Relaxed surfaces of BaKSiTe3 (C2/m)

Miller indices refer to the conventional cell with roughly a = 8.2 Å, b = 13.8 Å, c = 9.3 Å, beta = 107.3°. A slab's termination, or an adsorbate's site, needn't be the most stable one. Unless it was free, the lattice is the bulk crystal's, which may come from another functional.

A (001) slab (4 Ba, 4 K, 4 Si and 12 Te atoms), relaxed in r2SCAN:
24
Lattice="8.067 0 0 -3.8377 7.0956 0 0 0 33.3486" pbc="T T F"
K -0.841 7.05 8.316
Te 1.172 2.069 10.227
Te -2.701 4.999 10.259
Te 1.843 7.07 10.333
Si 0.012 0.001 11.102
Ba 4.074 2.394 12.261
Ba 0.143 4.712 12.322
Si 0.009 0.021 13.47
Te 2.4 0.032 14.286
Te 6.909 2.108 14.288
Te 3.037 5.066 14.326
K 5.208 0.071 16.673
K -2.405 4.632 16.676
Te 3.995 6.733 19.023
Te 3.962 2.595 19.061
Te 0.403 4.671 19.063
Si 2.794 4.682 19.879
Ba -1.178 7.087 21.026
Ba 6.796 2.309 21.088
Si 2.791 4.702 22.247
Te 5.19 4.728 23.016
Te 1.632 2.634 23.122
Te 1.666 6.8 23.09
K -0.194 4.748 25.033

A (001) slab (4 Ba, 4 K, 4 Si and 12 Te atoms), relaxed in r2SCAN with the first 8 atoms held:
24
Lattice="8.067 0 0 -3.8377 7.0956 0 0 0 31.0086" pbc="T T F"
Ba 4.073 2.381 12.287
Ba 0.157 4.715 12.287
Si 0.005 0.008 13.472
Te 2.398 0.001 14.283
Te -1.14 2.11 14.283
Te 3.02 5.066 14.334
K 5.205 0.085 16.674
K -2.402 4.618 16.674
K 6.613 2.529 8.099
K -0.921 7.02 8.099
Te 1.216 2.039 10.164
Te 5.358 4.979 10.203
Te 1.83 7.081 10.203
Si 4.224 7.088 11.09
Te 3.91 2.536 18.796
Te 0.37 4.646 18.796
Te 4.006 6.721 18.795
Si 2.774 4.654 19.629
Ba 6.752 2.292 20.951
Ba -1.196 7.03 20.951
Si 2.78 4.664 21.986
Te 5.117 4.679 22.85
Te 1.682 6.727 22.85
Te 1.584 2.658 22.854

A (110) slab (4 Ba, 4 K, 4 Si and 12 Te atoms), relaxed in r2SCAN:
24
Lattice="8.067 0 0 -1.4261 9.0947 0 0 0 27.7662" pbc="T T F"
Te -0.26 7.708 7.851
Ba 4.067 0.43 8.245
Te 6.77 2.457 9.007
K 1.205 4.873 9.298
Te 4.278 7.093 9.928
Si 6.692 7.943 10.071
Si -0.041 1.122 10.715
Te 2.397 1.893 10.823
K 5.215 4.166 11.713
Te -0.232 6.622 11.911
Ba 2.661 8.489 12.741
Te 6.985 1.35 13.017
Te 3.885 5.878 14.749
Ba 6.783 7.834 15.025
Te 3.035 0.606 15.855
K 5.655 3.062 16.054
Te 0.406 5.335 16.943
Si 2.844 6.106 17.051
Si 2.752 8.379 17.696
Te 6.592 0.135 17.839
K 1.598 2.355 18.468
Te 4.1 4.771 18.759
Ba 6.803 6.798 19.521
Te 1.637 8.614 19.915

A (33-1) slab (10 Ba, 10 K, 10 Si and 30 Te atoms), relaxed in r2SCAN:
60
Lattice="8.067 0 0 -0.0491 26.323 0 0 0 30.0224" pbc="T T F"
Ba 3.833 0.051 8.146
Te 0.92 24.448 8.187
Te 6.552 2.209 8.438
Ba 5.463 17.404 10.281
K 2.475 22.064 10.251
Te 5.439 24.288 10.278
Si 7.837 25.193 10.268
Si 7.782 1.233 10.375
Te 2.157 1.92 10.409
Te 2.569 15.531 10.375
Te 0.086 19.554 10.511
K 4.696 4.111 10.702
Te 3.8 19.475 12.395
Te 0.912 24.334 12.376
K 4.049 13.219 12.519
Te 7.118 15.469 12.522
Si 1.462 16.347 12.459
Si 1.363 18.711 12.493
Te 6.737 1.962 12.576
K 6.493 21.868 12.71
Ba 6.908 8.634 12.784
Ba 3.871 26.215 12.754
Te 3.976 6.818 12.887
Te 1.554 10.743 12.93
Te 2.629 15.569 14.577
Te 0.34 19.55 14.65
Te 5.173 10.745 14.879
Ba 5.556 17.549 14.903
K 5.565 4.351 14.996
Si 2.884 7.581 15.027
Si 2.722 9.938 14.995
K 0.042 13.168 15.026
Te 0.434 6.774 15.143
Ba 0.001 26.293 15.12
Te 2.977 1.95 15.446
Te 5.217 24.292 15.372
Te 4.052 6.776 17.093
Te 1.63 10.701 17.135
Ba 6.765 8.885 17.239
Ba 1.686 17.627 17.269
K 7.131 21.974 17.312
Te 6.936 15.557 17.446
Te 6.555 2.05 17.5
K 1.557 4.3 17.503
Si 4.194 25.131 17.529
Si 4.144 1.172 17.563
Te 4.645 19.508 17.646
Te 1.757 24.367 17.627
K 0.91 13.408 19.321
Te 5.471 24.288 19.512
Te 3.037 1.988 19.647
Te 3.45 15.6 19.613
Si 5.891 16.286 19.647
Ba 0.144 0.115 19.742
Te 0.118 19.554 19.744
Si 5.787 18.649 19.755
K 3.082 21.778 19.772
Te 7.121 15.31 21.584
Te 4.637 19.394 21.836
Ba 1.773 17.468 21.877

A (11-1) slab (4 Ba, 4 K, 4 Si and 12 Te atoms), relaxed in r2SCAN:
24
Lattice="8.067 0 0 2.8031 9.9552 0 0 0 27.5651" pbc="T T F"
Te 2.963 4.42 7.838
Ba 8.294 2.47 8.654
K 9.107 7.247 8.919
Te 5.479 0.709 9.623
Te 6.575 5.139 9.803
Si 4.141 4.469 10.035
Si 4.239 2.341 11.093
Te 1.853 1.539 11.498
Te 3.009 6.133 11.585
K 9.846 9.469 12.676
Ba 8.3 4.407 12.814
Te 5.359 2.556 13.358
Te 7.329 7.5 14.207
Ba 4.388 5.649 14.752
K 2.842 0.588 14.89
Te 1.612 3.924 15.98
Te 2.768 8.517 16.067
Si 8.448 7.715 16.472
Si 8.547 5.587 17.531
Te 6.112 4.917 17.762
Te 7.209 9.347 17.942
K 3.581 2.809 18.646
Ba 4.393 7.586 18.911
Te 1.658 5.637 19.727
